Relaxed structures: Pnma Sr2Si(001) on Fm-3m PbS(100)

3 cells of Sr2Si(001) on 7 of PbS(100), with [1-10] along [01-3]; the film is strained by +2.4% and −2.9% in the plane and +0.3% along its normal. The learned potential PET-MAD placed the film on the substrate, for up to three pairs of terminations. DFT then relaxed up to 6 Å on each side of the interface, with the rest of the substrate held and the rest of the film rigid, and the same atoms of each slab alone.

The interface (56 Pb, 56 S, 30 Si and 60 Sr atoms), relaxed in r2SCAN+rVV10:
202
Lattice="4.2033 8.4066 0 -12.6099 4.2033 0 0 0 60.48" pbc="T T F"
Pb -6.301 2.104 7.42
Pb -2.097 2.104 7.42
Pb -10.504 6.307 7.42
Pb -6.301 6.307 7.42
Pb -2.097 6.307 7.42
Pb 2.106 6.307 7.42
Pb -6.301 10.511 7.42
S -12.604 4.211 7.466
S -8.401 4.211 7.466
S -4.197 4.211 7.466
S 0.006 4.211 7.466
S -8.401 8.414 7.466
S -4.197 8.414 7.466
S 0.006 8.414 7.466
S -2.097 2.099 10.197
Pb -8.404 4.201 10.241
Pb -4.201 4.201 10.241
Pb 0.003 4.201 10.241
S -10.503 6.302 10.197
S -6.3 6.302 10.197
S -2.097 6.302 10.197
S 2.107 6.302 10.197
Pb -8.404 8.404 10.241
Pb -4.201 8.404 10.241
Pb 0.003 8.404 10.241
S -6.3 10.505 10.197
S -2.097 10.505 10.197
Pb -8.404 12.607 10.241
S 0 0 13.35
Pb -6.305 2.102 13.35
Pb -2.102 2.102 13.35
S -8.407 4.203 13.35
S -4.203 4.203 13.35
S 0 4.203 13.35
Pb -10.508 6.305 13.35
Pb -6.305 6.305 13.35
Pb -2.102 6.305 13.35
Pb 2.102 6.305 13.35
S -8.407 8.407 13.35
S -4.203 8.407 13.35
S 0 8.407 13.35
Pb -6.305 10.508 13.35
Pb 0 0 16.322
S -6.305 2.102 16.322
S -2.102 2.102 16.322
Pb -8.407 4.203 16.322
Pb -4.203 4.203 16.322
Pb 0 4.203 16.322
S -10.508 6.305 16.322
S -6.305 6.305 16.322
S -2.102 6.305 16.322
S 2.102 6.305 16.322
Pb -8.407 8.407 16.322
Pb -4.203 8.407 16.322
Pb 0 8.407 16.322
S -6.305 10.508 16.322
S 0 0 19.295
Pb -6.305 2.102 19.295
Pb -2.102 2.102 19.295
S -8.407 4.203 19.295
S -4.203 4.203 19.295
S 0 4.203 19.295
Pb -10.508 6.305 19.295
Pb -6.305 6.305 19.295
Pb -2.102 6.305 19.295
Pb 2.102 6.305 19.295
S -8.407 8.407 19.295
S -4.203 8.407 19.295
S 0 8.407 19.295
Pb -6.305 10.508 19.295
Pb 0 0 22.267
S -6.305 2.102 22.267
S -2.102 2.102 22.267
Pb -8.407 4.203 22.267
Pb -4.203 4.203 22.267
Pb 0 4.203 22.267
S -10.508 6.305 22.267
S -6.305 6.305 22.267
S -2.102 6.305 22.267
S 2.102 6.305 22.267
Pb -8.407 8.407 22.267
Pb -4.203 8.407 22.267
Pb 0 8.407 22.267
S -6.305 10.508 22.267
Pb -1.954 2.058 25.219
S 0.025 4.186 25.192
Pb 2.064 6.327 25.19
Pb -6.245 6.361 25.203
S -8.392 8.359 25.178
S -4.22 8.376 25.151
Pb -6.293 10.502 25.238
S -8.417 12.571 25.185
S -4.245 4.147 25.261
Pb -10.654 6.287 25.318
Pb -2.127 6.268 25.301
Pb -2.178 10.412 25.262
S -8.347 4.167 25.373
S 0.02 8.331 25.351
Pb -8.69 8.481 27.884
Pb -4.123 4.011 27.957
S -2.237 2.139 28.052
Pb -8.381 4.135 28.127
S -2.236 6.324 28.13
Pb -0.101 8.199 28.145
S -6.259 10.544 28.097
S -10.385 6.414 28.24
S -6.274 2.158 28.312
Pb -12.132 4.243 28.719
Pb -4.183 8.564 28.749
S 2.104 6.625 28.832
Pb -0.462 4.243 28.864
S -6.717 6.684 28.901
Sr -7.216 9.579 30.743
Sr -1.927 1.123 30.783
Sr -4.693 5.665 30.792
Sr -8.888 6.052 31.033
Sr -1.663 10.296 31.293
Si -11.523 4.223 31.485
Si -1.612 4.247 31.465
Sr 1.276 5.934 31.513
Si -4.281 8.636 31.608
Sr -2.125 6.9 33.047
Sr 0.559 2.635 33.08
Sr -4.957 11.235 33.079
Si -6.446 4.391 33.224
Si -9.25 8.419 33.252
Si 0.527 8.537 33.273
Sr -3.271 3.365 33.941
Sr -6.062 7.563 33.979
Sr -8.822 11.688 34.018
Sr -9.446 5.525 35.397
Sr 0.315 5.456 35.442
Sr -2.469 9.669 35.358
Si -0.16 2.225 36.074
Si -2.962 6.428 36.074
Si -5.764 10.632 36.074
Sr -5.752 4.768 36.338
Sr -8.554 8.971 36.338
Sr 1.253 8.971 36.338
Sr -2.227 3.928 37.814
Sr -5.029 8.131 37.814
Sr -7.831 12.335 37.814
Si -5.015 2.271 38.078
Si -7.817 6.474 38.078
Si 1.991 6.474 38.078
Sr -8.325 3.211 38.752
Sr 1.483 3.211 38.752
Sr -1.32 7.414 38.752
Sr -2.015 1.106 40.193
Sr -4.818 5.31 40.193
Sr -7.62 9.513 40.193
Si -11.314 4.368 40.863
Si -1.506 4.368 40.863
Si -4.308 8.571 40.863
Sr -8.529 6.032 41.128
Sr 1.279 6.032 41.128
Sr -1.523 10.236 41.128
Sr 0.556 2.666 42.61
Sr -2.246 6.869 42.61
Sr -5.048 11.073 42.61
Si -6.462 4.327 42.871
Si -9.264 8.531 42.871
Si 0.544 8.531 42.871
Sr -3.156 3.381 43.543
Sr -5.959 7.585 43.543
Sr -8.761 11.788 43.543
Sr -9.464 5.486 44.987
Sr 0.344 5.486 44.987
Sr -2.458 9.69 44.987
Si -0.16 2.225 45.659
Si -2.962 6.428 45.659
Si -5.764 10.632 45.659
Sr -5.752 4.768 45.922
Sr -8.554 8.971 45.922
Sr 1.253 8.971 45.922
Sr -2.227 3.928 47.399
Sr -5.029 8.131 47.399
Sr -7.831 12.335 47.399
Si -5.015 2.271 47.662
Si -7.817 6.474 47.662
Si 1.991 6.474 47.662
Sr -8.273 3.236 48.352
Sr 1.535 3.236 48.352
Sr -1.267 7.44 48.352
Sr -1.914 1.168 49.818
Sr -4.717 5.371 49.818
Sr -7.519 9.574 49.818
Si -11.351 4.376 50.584
Si -1.543 4.376 50.584
Si -4.345 8.579 50.584
Sr -8.595 5.994 50.656
Sr 1.213 5.994 50.656
Sr -1.59 10.197 50.656
Si -6.392 4.367 52.248
Si -9.194 8.57 52.248
Si 0.613 8.57 52.248
Sr 0.732 2.771 52.403
Sr -2.07 6.974 52.403
Sr -4.872 11.178 52.403
Sr -3.565 3.141 53.034
Sr -6.367 7.345 53.034
Sr 3.441 7.345 53.034

The strained slab of Pnma Sr2Si(001) alone (30 Si and 60 Sr atoms), relaxed in r2SCAN+rVV10:
90
Lattice="4.2033 8.4066 0 -12.6099 4.2033 0 0 0 35.84" pbc="T T F"
Sr -1.585 1.312 6.753
Sr -4.387 5.515 6.753
Sr -7.189 9.718 6.753
Sr -8.672 5.902 7.421
Sr 1.136 5.902 7.421
Sr -1.666 10.106 7.421
Si -11.386 4.296 7.541
Si -1.578 4.296 7.541
Si -4.38 8.5 7.541
Sr 0.638 2.68 9.134
Sr -2.164 6.883 9.134
Sr -4.967 11.086 9.134
Si -6.407 4.296 9.204
Si -9.209 8.499 9.204
Si 0.598 8.499 9.204
Sr -3.225 3.308 9.984
Sr -6.027 7.511 9.984
Sr -8.829 11.714 9.984
Sr -9.499 5.431 11.461
Sr 0.308 5.431 11.461
Sr -2.494 9.635 11.461
Si -0.154 2.189 12.124
Si -2.956 6.392 12.124
Si -5.758 10.595 12.124
Sr -5.746 4.732 12.388
Sr -8.548 8.935 12.388
Sr 1.26 8.935 12.388
Sr -2.221 3.892 13.864
Sr -5.023 8.095 13.864
Sr -7.825 12.298 13.864
Si -5.009 2.234 14.128
Si -7.811 6.438 14.128
Si 1.997 6.438 14.128
Sr -8.319 3.174 14.802
Sr 1.489 3.174 14.802
Sr -1.314 7.378 14.802
Sr -2.009 1.07 16.243
Sr -4.812 5.273 16.243
Sr -7.614 9.476 16.243
Si -11.308 4.332 16.913
Si -1.5 4.332 16.913
Si -4.302 8.535 16.913
Sr -8.523 5.996 17.178
Sr 1.285 5.996 17.178
Sr -1.517 10.199 17.178
Sr 0.562 2.63 18.66
Sr -2.24 6.833 18.66
Sr -5.042 11.036 18.66
Si -6.456 4.291 18.921
Si -9.258 8.494 18.921
Si 0.55 8.494 18.921
Sr -3.15 3.345 19.593
Sr -5.953 7.548 19.593
Sr -8.755 11.751 19.593
Sr -9.458 5.45 21.037
Sr 0.35 5.45 21.037
Sr -2.452 9.653 21.037
Si -0.154 2.189 21.709
Si -2.956 6.392 21.709
Si -5.758 10.595 21.709
Sr -5.746 4.732 21.972
Sr -8.548 8.935 21.972
Sr 1.26 8.935 21.972
Sr -2.221 3.892 23.449
Sr -5.023 8.095 23.449
Sr -7.825 12.298 23.449
Si -5.009 2.234 23.712
Si -7.811 6.438 23.712
Si 1.997 6.438 23.712
Sr -8.267 3.2 24.402
Sr 1.541 3.2 24.402
Sr -1.261 7.403 24.402
Sr -1.908 1.131 25.868
Sr -4.711 5.334 25.868
Sr -7.513 9.538 25.868
Si -11.345 4.339 26.634
Si -1.537 4.339 26.634
Si -4.339 8.543 26.634
Sr -8.589 5.957 26.707
Sr 1.219 5.957 26.707
Sr -1.584 10.161 26.707
Si -6.386 4.33 28.298
Si -9.188 8.534 28.298
Si 0.619 8.534 28.298
Sr 0.738 2.735 28.453
Sr -2.064 6.938 28.453
Sr -4.866 11.141 28.453
Sr -3.559 3.105 29.084
Sr -6.361 7.308 29.084
Sr 3.447 7.308 29.084
